Relaxed crystal structures

Bi4SiTe7 (P-3m1), relaxed in rev-vdW-DF2:
{"group": "P-3m1", "cell": {"a": 4.363, "c": 24.046}, "sites": [["Bi", "2d", "1/3", "2/3", 0.1528], ["Bi", "2d", "1/3", "2/3", 0.4139], ["Si", "1a", 0, 0, 0], ["Te", "1b", 0, 0, 0.5], ["Te", "2c", 0, 0, 0.2263], ["Te", "2d", "1/3", "2/3", 0.6595], ["Te", "2d", "1/3", "2/3", 0.9349]]}

Bi3InS6 (P21/m), relaxed in rev-vdW-DF2:
{"group": "P2_1/m", "cell": {"a": 9.834, "b": 3.994, "c": 13.041, "beta": 90.21}, "sites": [["Bi", "2e", 0.0109, 0.25, 0.3444], ["Bi", "2e", 0.5253, 0.25, 0.1446], ["Bi", "2e", 0.6666, 0.25, 0.547], ["In", "2e", 0.1568, 0.25, 0.9626], ["S", "2e", 0.145, 0.25, 0.5277], ["S", "2e", 0.305, 0.25, 0.7977], ["S", "2e", 0.4857, 0.25, 0.3682], ["S", "2e", 0.666, 0.25, 0.9654], ["S", "2e", 0.8226, 0.25, 0.7191], ["S", "2e", 0.9863, 0.25, 0.1135]]}

Bi2S3 (Pnma), relaxed in rev-vdW-DF2:
{"group": "Pnma", "cell": {"a": 10.627, "b": 4.038, "c": 12.601}, "sites": [["Bi", "4c", 0.0235, 0.25, 0.1472], ["Bi", "4c", 0.1734, 0.25, 0.5353], ["S", "4c", 0.1437, 0.25, 0.9569], ["S", "4c", 0.3193, 0.25, 0.7122], ["S", "4c", 0.4621, 0.25, 0.124]]}
